Relaxed point defects in PBC4Si4 (R3m)

Each is one defect in a periodic cell, named by the atoms that it adds and removes. Nearby atoms may have rearranged, and its site needn't be the most stable one. Unless it was free, the lattice is the bulk crystal's, which may come from another functional.

One interstitial H atom (B3C12HP3Si12, net moment 1 μB), relaxed in r2SCAN with the lattice free:
31
Lattice="4.6596 2.6901 0 -9.3191 0 0 0 -1.7934 13.0161" pbc="T T T"
B -3.059 1.821 0.758
B 0.047 1.821 0.758
H 3.154 1.819 1.595
C -3.059 1.82 2.428
C 0.047 1.82 2.428
C 3.154 1.82 2.696
Si -4.587 0.909 3.114
Si 1.575 0.909 3.114
Si -1.506 0.952 3.114
C -4.596 0.915 5.018
C -1.506 0.94 5.017
C 1.585 0.915 5.018
Si -6.165 0.032 5.624
Si -3.055 0.024 5.63
Si 0.043 0.024 5.63
C -6.165 0.031 7.522
C -3.055 0.025 7.536
C 0.044 0.025 7.536
Si -7.714 -0.867 8.136
Si -4.617 -0.867 8.136
Si -1.506 -0.875 8.143
C -7.711 -0.865 10.044
C -4.62 -0.865 10.044
C -1.506 -0.879 10.049
Si -4.599 0.931 10.647
Si -1.506 0.909 10.647
Si 1.587 0.931 10.647
P -9.21 -1.731 12.924
P -3.121 -1.731 12.924
B -6.165 0.028 12.921
P -1.506 0.854 12.924
